Relaxed structures from a DFT study of these cases:
- a regular Si-Si bond with added NH near the interface of Si4O5N2 on Si(001)
- a regular Si-Si bond near the interface of Si4O5N2 on Si(001)

They can include metastable forms and reference structures, such as a clean host or a free molecule. Learned potentials proposed many of the starting structures, and made any amorphous part.

A periodic cell (H7N23O54Si154), relaxed in r2SCAN:
238
Lattice="11.5491 0 0 0 11.5491 0 -0.5436 -0.5228 28.8671" pbc="T T T"
O 10.905 7.295 0.169
O 3.301 11.327 0.328
O 0.392 11.352 0.303
Si 10.297 11.419 0.502
Si 9.292 3.846 0.583
O 5.149 6.025 0.597
Si 4.942 11.251 0.634
Si 2.193 3.559 0.656
Si 4.567 7.534 0.66
Si 5.198 3.287 0.832
Si 9.46 7.447 1.009
Si 2.266 7.591 1.014
Si 1.842 11.353 1.123
Si 9.554 1.789 1.815
O 5.543 8.071 1.851
Si 5.467 5.239 2.044
Si 1.782 5.528 2.017
Si 9.543 9.581 1.962
Si 5.481 1.459 2.139
Si 1.831 1.829 2.233
Si 9.365 5.52 2.238
Si 5.525 9.663 2.296
Si 1.812 9.424 2.38
Si 7.577 1.723 3.267
Si 11.347 1.861 3.412
Si 7.379 5.611 3.425
Si 11.395 5.562 3.426
Si 7.609 9.655 3.394
Si 3.637 5.563 3.502
Si 11.331 9.457 3.514
Si 3.69 1.727 3.632
Si 3.678 9.569 3.745
Si 7.487 3.653 4.736
Si 7.489 7.614 4.71
Si 7.574 -0.063 4.822
Si 11.347 7.5 4.811
Si 11.355 11.451 4.784
Si 3.687 3.691 4.912
Si 11.371 3.707 4.857
Si 3.687 7.514 4.874
Si 3.633 11.452 5.055
Si 9.4 7.534 6.136
Si 9.47 -0.101 6.194
Si 1.736 3.688 6.236
Si 5.631 3.68 6.211
Si 9.407 3.707 6.16
Si 1.725 7.536 6.187
Si 5.628 7.559 6.184
Si 5.649 11.432 6.225
Si 1.658 -0.109 6.256
Si 9.411 5.633 7.541
Si 1.7 9.478 7.534
Si 9.438 9.48 7.506
Si 1.713 1.789 7.612
Si 5.613 1.78 7.589
Si 9.447 1.803 7.567
Si 1.735 5.632 7.58
Si 5.637 5.63 7.552
Si 5.607 9.483 7.55
Si 3.669 1.765 8.92
Si 7.525 1.781 8.932
Si 3.688 5.638 8.918
Si 7.523 5.633 8.947
Si 11.345 5.637 8.928
Si 3.639 9.499 8.87
Si 7.531 9.487 8.902
Si 11.349 9.489 8.902
Si 11.354 1.791 8.957
Si -0.187 -0.152 10.302
Si 3.65 -0.159 10.274
Si 7.511 -0.146 10.282
Si -0.184 3.704 10.301
Si 3.675 3.686 10.268
Si 7.516 3.694 10.284
Si -0.183 7.593 10.274
Si 3.651 7.601 10.256
Si 7.525 7.581 10.279
Si 5.568 -0.148 11.634
Si 9.426 -0.138 11.647
Si 1.761 3.669 11.645
Si 5.59 3.696 11.637
Si 9.431 3.659 11.63
Si 9.454 7.605 11.631
Si 5.577 7.663 11.608
Si 1.754 -0.159 11.673
Si 1.738 7.567 11.658
Si 9.495 5.622 12.872
Si 5.53 5.706 12.862
Si 5.563 1.753 13.005
Si 9.424 1.755 13.043
Si 1.746 5.598 12.976
Si 9.405 9.522 13.034
Si 1.734 1.758 13.058
Si 1.788 9.48 13.067
Si 5.62 9.547 13.083
Si 7.516 5.784 14.051
Si -0.199 5.445 14.3
Si 3.68 5.691 14.327
Si -0.206 9.463 14.336
Si -0.208 1.685 14.424
Si 7.47 1.723 14.384
Si 3.676 1.796 14.421
Si 3.725 9.502 14.485
Si 7.542 9.635 14.515
Si 7.337 3.86 15.284
Si -0.175 7.449 15.482
Si 7.52 7.559 15.6
Si 3.669 3.783 15.718
Si -0.204 -0.252 15.808
Si 3.722 -0.097 15.831
Si -0.262 3.553 15.84
Si 3.769 7.547 15.835
Si 7.61 -0.012 16.071
Si 9.071 3.844 16.746
Si 5.644 4.452 16.806
Si 9.48 7.097 16.782
Si 1.674 7.28 16.866
H 1.67 1.605 16.984
Si 5.772 6.81 16.956
Si 1.723 0.114 17.05
Si 1.765 4.069 17.072
Si 5.567 -0.04 17.329
N 9.27 5.427 17.396
Si 9.677 -0.051 17.493
N 1.622 5.712 17.548
O 8.304 2.755 17.79
O 1.333 8.293 18.116
H 0.871 5.719 18.238
O 5.345 10.107 18.222
O 6.047 3.953 18.355
N 9.77 7.611 18.438
N 5.646 1.341 18.457
O 2.052 3.349 18.514
O 6.259 6.985 18.52
O 9.478 10.212 18.468
O 10.246 1.096 18.56
Si 6.902 2.595 18.622
Si 9.638 5.982 18.947
Si 1.828 -0.052 19.416
Si 9.386 8.923 19.441
O 11.047 5.367 19.476
N 3.553 -0.105 19.635
O 3.395 8.669 19.608
Si 4.415 9.936 19.571
Si 1.769 8.459 19.663
Si 4.541 1.309 19.829
Si 7.105 7.065 19.903
N 7.794 8.656 20.028
Si 10.842 1.299 20.078
N 1.02 1.434 20.055
O 7.409 2.316 20.125
Si 1.926 2.958 20.072
N 8.438 5.906 20.134
N 1.177 10.034 20.153
O 1.284 7.101 20.517
N 3.48 2.487 20.647
O 7.57 -0.308 20.81
Si 0.417 5.689 20.787
O 10.366 9.018 20.785
O 5.412 9.703 20.823
O 10.139 2.506 20.909
O 1.331 4.3 20.894
O 10.529 -0.015 20.958
H 6.11 6.85 20.953
Si 7.016 9.743 21.079
Si 7.061 1.175 21.249
Si -0.142 10.209 21.237
N 5.385 1.137 21.373
Si 9 5.644 21.736
N 10.748 5.87 22.026
H 2.959 0.446 22.14
Si 3.9 1.568 22.121
O 8.622 4.157 22.245
Si 9.253 2.673 22.281
O 8.005 1.645 22.474
O 8.096 6.701 22.563
O 7.317 9.276 22.616
O 0.476 10.394 22.734
Si 7.226 7.822 23.329
O 5.638 7.435 23.377
O 10.186 2.448 23.572
O 3.951 2.034 23.682
Si 10.96 6.167 23.719
H 1.226 4.699 23.761
O 10.808 7.753 24.071
Si 0.99 10.904 24.211
H 7.066 4.389 24.332
N 0.858 5.464 24.313
O 3.222 8.099 24.349
O 2.504 -0.069 24.404
O 9.644 5.544 24.458
O 0.06 0.579 24.696
Si 4.702 7.516 24.697
Si 3.576 1.032 24.948
N 7.835 7.751 24.93
Si 10.472 1.684 24.964
N 7.105 4.954 25.168
N 0.872 9.49 25.159
Si 8.381 6.086 25.323
O 4.908 0.259 25.444
O 4.595 6.028 25.375
Si 10.899 8.758 25.35
O 9.784 9.923 25.429
O 9.187 0.93 25.599
Si 2.194 8.508 25.559
N 5.376 8.619 25.833
O 10.956 2.813 25.999
Si 1.345 5.552 25.972
Si 7.057 8.831 26.045
N 7.268 10.552 26.034
O 3.025 1.947 26.162
Si 5.728 5.145 26.168
O 1.805 7.08 26.222
Si 8.894 11.021 26.243
O 2.474 4.47 26.396
Si 5.931 -0.084 26.672
O 10.865 7.916 26.724
O 2.96 9.382 26.672
N 5.095 3.673 26.797
N 8.864 6.148 26.949
Si 3.4 3.292 27.025
N 0.006 5.264 27.021
Si 4.455 9.101 27.186
O 6.487 1.298 27.313
Si -0.399 3.63 27.37
O 6.288 6.034 27.418
Si 10.451 6.513 27.433
O 7.454 8.379 27.561
O 9.227 11.02 27.835
Si 6.08 2.757 27.932
N 5.103 10.535 27.898
Si 7.621 6.791 27.954
O 0.73 2.83 28.193
O 4.377 7.885 28.23
O 9.908 3.624 28.372
O 7.442 3.447 28.466
H 1.203 7.32 28.527
N 3.192 2.996 28.74

A periodic cell (H7N23O54Si154), relaxed in r2SCAN:
238
Lattice="11.5491 0 0 0 11.5491 0 -0.5436 -0.5228 28.8671" pbc="T T T"
O 10.91 7.295 0.156
O 3.307 11.326 0.323
O 0.398 11.351 0.298
Si 10.303 11.418 0.495
Si 9.298 3.846 0.576
O 5.156 6.025 0.593
Si 4.949 11.25 0.63
Si 2.199 3.561 0.65
Si 4.573 7.534 0.655
Si 5.203 3.288 0.826
Si 9.467 7.446 0.999
Si 2.272 7.591 1.009
Si 1.849 11.353 1.118
Si 9.561 1.788 1.808
O 5.55 8.072 1.845
Si 5.474 5.239 2.04
Si 1.79 5.528 2.014
Si 9.55 9.579 1.955
Si 5.487 1.459 2.133
Si 1.838 1.829 2.228
Si 9.372 5.52 2.231
Si 5.532 9.663 2.292
Si 1.818 9.425 2.375
Si 7.584 1.723 3.261
Si 11.354 1.861 3.407
Si 7.387 5.61 3.42
Si 11.402 5.561 3.421
Si 7.616 9.655 3.388
Si 3.645 5.562 3.5
Si 11.337 9.457 3.508
Si 3.697 1.727 3.627
Si 3.685 9.568 3.741
Si 7.495 3.653 4.731
Si 7.496 7.614 4.705
Si 7.582 -0.063 4.816
Si 11.354 7.499 4.806
Si 11.361 11.45 4.778
Si 3.696 3.69 4.909
Si 11.378 3.707 4.852
Si 3.695 7.513 4.871
Si 3.639 11.452 5.051
Si 9.408 7.533 6.13
Si 9.476 -0.102 6.19
Si 1.743 3.687 6.231
Si 5.64 3.677 6.209
Si 9.415 3.707 6.154
Si 1.732 7.535 6.183
Si 5.637 7.558 6.182
Si 5.657 11.43 6.22
Si 1.664 -0.11 6.251
Si 5.646 5.629 7.549
Si 9.419 5.632 7.536
Si 1.706 9.477 7.53
Si 5.616 9.483 7.548
Si 9.446 9.478 7.501
Si 1.72 1.788 7.608
Si 5.623 1.776 7.587
Si 9.455 1.803 7.562
Si 1.742 5.631 7.575
Si 3.676 1.763 8.915
Si 7.537 1.777 8.93
Si 3.695 5.636 8.913
Si 7.533 5.632 8.944
Si 11.352 5.635 8.924
Si 3.646 9.498 8.865
Si 7.542 9.485 8.899
Si 11.355 9.487 8.899
Si 11.361 1.789 8.954
Si -0.178 -0.155 10.3
Si 3.658 -0.161 10.27
Si 7.533 -0.15 10.284
Si -0.177 3.703 10.297
Si 3.683 3.683 10.263
Si 7.52 3.692 10.28
Si -0.175 7.591 10.271
Si 3.659 7.599 10.252
Si 7.531 7.579 10.277
Si 5.584 -0.149 11.617
Si 1.768 3.666 11.64
Si 5.595 3.698 11.635
Si 9.436 3.652 11.624
Si 9.462 7.603 11.629
Si 5.582 7.661 11.607
Si 1.759 -0.162 11.672
Si 9.448 -0.145 11.662
Si 1.746 7.564 11.654
Si 9.488 5.616 12.861
Si 5.523 5.706 12.867
Si 5.578 1.747 12.99
Si 1.756 5.594 12.971
Si 1.744 1.756 13.055
Si 9.44 1.758 13.051
Si 1.803 9.476 13.066
Si 9.431 9.507 13.051
Si 5.638 9.553 13.069
Si 7.513 5.783 14.048
Si -0.2 5.431 14.277
Si 3.675 5.692 14.341
Si -0.189 1.693 14.438
Si 7.476 1.72 14.379
Si 3.694 1.792 14.401
Si -0.175 9.436 14.361
Si 3.747 9.513 14.469
Si 7.551 9.635 14.511
Si 7.322 3.857 15.276
Si -0.177 7.396 15.498
Si 7.511 7.561 15.595
Si 3.648 3.758 15.711
Si -0.197 -0.256 15.811
Si 3.727 -0.091 15.82
Si -0.275 3.579 15.849
Si 3.756 7.578 15.828
Si 7.611 -0.013 16.069
Si 9.048 3.848 16.744
Si 5.623 4.448 16.795
Si 9.462 7.091 16.783
Si 5.757 6.811 16.947
Si 1.673 7.273 16.885
Si 1.728 0.126 17.043
H 1.664 1.618 16.973
Si 1.755 4.074 17.087
Si 5.564 -0.041 17.326
N 9.235 5.429 17.39
Si 9.677 -0.053 17.49
N 1.815 5.72 17.603
O 8.292 2.753 17.787
O 1.337 8.325 18.101
O 5.335 10.105 18.216
O 6.033 3.953 18.345
H 2.436 5.752 18.409
N 9.77 7.606 18.434
N 5.64 1.338 18.457
O 2.106 3.349 18.515
O 6.244 6.984 18.513
O 9.481 10.209 18.464
O 10.242 1.098 18.555
Si 6.89 2.597 18.619
Si 9.637 5.971 18.938
Si 1.826 -0.044 19.407
Si 9.385 8.918 19.434
O 11.021 5.326 19.462
N 3.548 -0.106 19.636
O 3.384 8.669 19.609
Si 4.41 9.934 19.568
Si 1.753 8.476 19.654
Si 4.539 1.305 19.832
Si 7.101 7.064 19.893
N 1.016 1.442 20.043
N 7.79 8.656 20.016
Si 10.837 1.305 20.072
O 7.397 2.324 20.124
Si 1.931 2.957 20.07
N 8.429 5.907 20.123
N 1.167 10.046 20.145
O 1.281 7.097 20.478
N 3.481 2.484 20.653
Si 0.404 5.684 20.739
O 7.568 -0.306 20.799
O 10.363 9.022 20.78
O 5.41 9.701 20.817
O 10.135 2.511 20.903
O 1.342 4.31 20.872
H 6.106 6.854 20.945
O 10.525 -0.007 20.956
Si 7.015 9.744 21.07
Si 7.059 1.177 21.245
Si -0.149 10.215 21.234
N 5.384 1.13 21.373
Si 9.003 5.647 21.721
N 10.753 5.875 22.003
H 2.957 0.444 22.143
Si 3.901 1.564 22.124
O 8.623 4.162 22.24
Si 9.252 2.678 22.276
O 8.004 1.648 22.468
O 8.101 6.706 22.552
O 7.319 9.279 22.606
O 0.477 10.396 22.728
Si 7.232 7.824 23.319
O 5.643 7.437 23.369
O 10.185 2.449 23.567
O 3.954 2.032 23.683
H 1.273 4.745 23.727
Si 10.966 6.172 23.697
O 10.809 7.758 24.05
Si 0.993 10.904 24.205
H 7.07 4.393 24.316
N 0.862 5.47 24.302
O 3.227 8.098 24.342
O 2.506 -0.071 24.402
O 9.654 5.549 24.445
O 0.062 0.578 24.688
Si 4.708 7.516 24.689
Si 3.578 1.029 24.949
N 7.84 7.752 24.92
Si 10.475 1.684 24.957
N 7.112 4.953 25.156
N 0.876 9.487 25.15
Si 8.389 6.086 25.31
Si 10.902 8.756 25.335
O 4.911 0.256 25.441
O 4.601 6.026 25.365
O 9.789 9.923 25.419
O 9.19 0.929 25.594
Si 2.199 8.506 25.553
N 5.381 8.617 25.827
O 10.961 2.809 25.994
Si 1.35 5.552 25.96
Si 7.062 8.83 26.038
N 7.273 10.551 26.028
O 3.029 1.944 26.162
Si 5.735 5.143 26.157
O 1.814 7.078 26.219
Si 8.9 11.02 26.236
O 2.479 4.469 26.384
Si 5.937 -0.085 26.668
O 10.868 7.911 26.707
O 2.965 9.381 26.664
N 5.101 3.672 26.788
N 8.869 6.145 26.938
Si 3.405 3.293 27.018
N 0.011 5.263 27.009
Si 4.459 9.1 27.18
O 6.492 1.297 27.308
Si -0.394 3.629 27.362
O 6.293 6.031 27.409
Si 10.456 6.511 27.42
O 7.46 8.376 27.553
O 9.234 11.016 27.828
Si 6.086 2.756 27.925
Si 7.626 6.787 27.943
N 5.109 10.533 27.893
O 0.735 2.832 28.189
O 4.382 7.884 28.224
O 9.913 3.626 28.364
O 7.448 3.446 28.46
H 1.207 7.318 28.523
N 3.197 3 28.735

A periodic cell (H7N23O54Si154), relaxed in HSE06:
238
Lattice="11.5491 0 0 0 11.5491 0 -0.5436 -0.5228 28.8671" pbc="T T T"
O 10.911 7.28 0.153
O 0.392 11.349 0.324
O 3.301 11.317 0.342
Si 10.3 11.413 0.518
Si 9.299 3.831 0.58
O 5.156 6.029 0.613
Si 4.94 11.243 0.637
Si 2.199 3.563 0.66
Si 4.573 7.534 0.679
Si 5.188 3.293 0.831
Si 9.472 7.439 0.994
Si 2.273 7.583 1.036
Si 1.844 11.349 1.134
Si 9.564 1.783 1.827
O 5.548 8.071 1.866
Si 1.795 5.521 2.037
Si 9.554 9.569 1.966
Si 5.481 1.46 2.134
Si 5.469 5.238 2.053
Si 1.843 1.829 2.237
Si 9.375 5.513 2.23
Si 5.529 9.662 2.304
Si 1.817 9.421 2.392
Si 7.581 1.718 3.265
Si 11.358 1.858 3.417
Si 7.391 5.603 3.425
Si 11.401 5.555 3.429
Si 7.618 9.649 3.394
Si 3.646 5.561 3.516
Si 11.336 9.451 3.522
Si 3.7 1.724 3.636
Si 3.685 9.567 3.753
Si 7.497 3.646 4.736
Si 7.498 7.608 4.708
Si 7.583 -0.067 4.82
Si 11.355 7.492 4.814
Si 11.363 11.447 4.785
Si 3.7 3.685 4.919
Si 11.379 3.703 4.861
Si 3.696 7.512 4.881
Si 3.641 11.45 5.06
Si 9.408 7.527 6.135
Si 9.477 -0.105 6.193
Si 1.746 3.684 6.237
Si 5.644 3.673 6.215
Si 9.415 3.701 6.159
Si 1.732 7.53 6.189
Si 5.64 7.554 6.186
Si 5.66 11.426 6.224
Si 1.665 -0.114 6.257
Si 9.42 5.627 7.539
Si 1.708 9.473 7.532
Si 9.447 9.474 7.502
Si 1.722 1.784 7.612
Si 5.626 1.77 7.591
Si 9.456 1.799 7.565
Si 1.744 5.627 7.58
Si 5.648 5.625 7.552
Si 5.619 9.479 7.551
Si 3.679 1.758 8.916
Si 7.539 1.772 8.933
Si 3.698 5.633 8.915
Si 7.535 5.629 8.945
Si 11.353 5.632 8.925
Si 3.648 9.494 8.865
Si 7.544 9.482 8.9
Si 11.356 9.484 8.898
Si 11.363 1.786 8.956
Si -0.176 -0.159 10.299
Si 3.659 -0.166 10.27
Si 7.536 -0.154 10.284
Si -0.175 3.699 10.296
Si 3.685 3.679 10.261
Si 7.522 3.688 10.278
Si -0.174 7.588 10.269
Si 3.66 7.597 10.251
Si 7.533 7.576 10.277
Si 5.586 -0.154 11.615
Si 9.438 3.649 11.621
Si 1.771 3.663 11.636
Si 5.597 3.693 11.631
Si 9.464 7.603 11.626
Si 5.583 7.659 11.604
Si 1.76 -0.166 11.67
Si 9.45 -0.147 11.66
Si 1.746 7.563 11.651
Si 9.492 5.615 12.853
Si 5.522 5.701 12.858
Si 5.581 1.744 12.984
Si 1.746 1.754 13.05
Si 9.443 1.756 13.046
Si 1.759 5.593 12.965
Si 9.432 9.506 13.048
Si 1.803 9.473 13.063
Si 5.64 9.549 13.067
Si 7.514 5.781 14.032
Si -0.198 5.433 14.269
Si 3.678 5.688 14.333
Si -0.187 1.694 14.431
Si 7.479 1.717 14.371
Si 3.697 1.79 14.393
Si -0.174 9.436 14.358
Si 3.748 9.51 14.464
Si 7.552 9.635 14.506
Si 7.327 3.858 15.263
Si -0.172 7.395 15.495
Si 7.516 7.553 15.577
Si 3.65 3.755 15.7
Si -0.198 -0.251 15.802
Si 3.725 -0.092 15.81
Si -0.274 3.584 15.837
Si 3.765 7.57 15.816
Si 7.608 -0.011 16.063
Si 9.049 3.851 16.735
Si 5.627 4.447 16.778
Si 9.462 7.084 16.772
H 1.662 1.636 16.938
Si 5.768 6.808 16.937
Si 1.685 7.267 16.876
Si 1.727 0.144 17.03
Si 1.756 4.071 17.075
Si 5.556 -0.034 17.32
N 9.242 5.427 17.389
Si 9.675 -0.048 17.482
N 1.831 5.714 17.587
O 8.284 2.75 17.763
O 1.359 8.312 18.097
O 5.329 10.118 18.211
O 6.031 3.948 18.324
N 5.631 1.345 18.444
H 2.446 5.743 18.395
N 9.752 7.612 18.416
O 9.473 10.21 18.444
O 2.094 3.35 18.506
O 6.262 6.987 18.498
O 10.238 1.093 18.555
Si 6.886 2.595 18.601
Si 9.635 5.984 18.934
Si 1.826 -0.034 19.395
Si 9.382 8.926 19.42
O 11.021 5.355 19.464
N 3.546 -0.096 19.624
Si 1.765 8.478 19.648
O 3.391 8.68 19.611
Si 4.41 9.948 19.564
Si 4.534 1.315 19.819
Si 7.108 7.077 19.883
N 1.014 1.447 20.032
N 7.792 8.669 20.013
Si 10.838 1.299 20.069
O 7.397 2.317 20.102
Si 1.924 2.963 20.061
N 8.434 5.923 20.124
N 1.174 10.05 20.127
O 1.291 7.107 20.481
N 3.473 2.487 20.644
Si 0.407 5.699 20.738
O 7.565 -0.302 20.819
O 10.373 9.026 20.753
O 5.411 9.716 20.808
O 10.136 2.494 20.913
O 1.337 4.318 20.861
H 6.106 6.872 20.931
O 10.538 -0.013 20.951
Si 7.012 9.749 21.071
Si 7.053 1.186 21.233
Si -0.138 10.211 21.219
N 5.379 1.145 21.355
Si 9.007 5.657 21.721
N 10.756 5.893 22.003
H 2.962 0.438 22.131
Si 3.897 1.565 22.111
O 8.642 4.167 22.226
Si 9.248 2.676 22.277
O 7.984 1.669 22.459
O 8.089 6.701 22.552
O 7.305 9.269 22.602
O 0.488 10.381 22.713
Si 7.218 7.818 23.317
O 5.631 7.434 23.373
O 10.159 2.435 23.58
O 3.958 2.022 23.672
H 1.273 4.761 23.715
Si 10.96 6.177 23.699
O 10.803 7.758 24.066
Si 0.991 10.894 24.192
H 7.073 4.383 24.33
N 0.85 5.465 24.302
O 2.496 -0.061 24.392
O 9.643 5.555 24.434
O 3.226 8.084 24.351
O 0.045 0.557 24.665
Si 4.707 7.509 24.698
Si 3.578 1.027 24.94
N 7.823 7.75 24.918
Si 10.468 1.664 24.962
N 0.879 9.481 25.145
N 7.113 4.952 25.163
Si 8.383 6.091 25.305
Si 10.905 8.751 25.35
O 4.9 0.242 25.442
O 4.612 6.023 25.374
O 9.785 9.906 25.458
O 9.194 0.91 25.615
Si 2.195 8.493 25.557
N 5.373 8.611 25.838
O 10.973 2.779 26.001
Si 1.342 5.54 25.957
Si 7.053 8.826 26.043
N 7.266 10.546 26.044
O 3.042 1.949 26.153
Si 5.742 5.141 26.166
O 1.807 7.064 26.217
Si 8.894 11.008 26.264
O 2.473 4.462 26.378
Si 5.921 -0.094 26.672
O 10.888 7.9 26.716
O 2.957 9.359 26.674
N 5.101 3.675 26.799
N 8.873 6.154 26.928
Si 3.405 3.294 27.017
N 0.002 5.246 27.003
Si 4.451 9.089 27.192
O 6.462 1.29 27.313
Si -0.402 3.613 27.363
O 6.304 6.022 27.419
Si 10.459 6.502 27.419
O 7.457 8.37 27.552
Si 6.072 2.75 27.935
Si 7.636 6.787 27.939
N 5.094 10.526 27.9
O 9.223 11.01 27.854
O 0.72 2.838 28.213
O 4.377 7.887 28.249
O 9.893 3.605 28.347
O 7.435 3.415 28.488
H 1.212 7.293 28.546
N 3.189 3.005 28.733
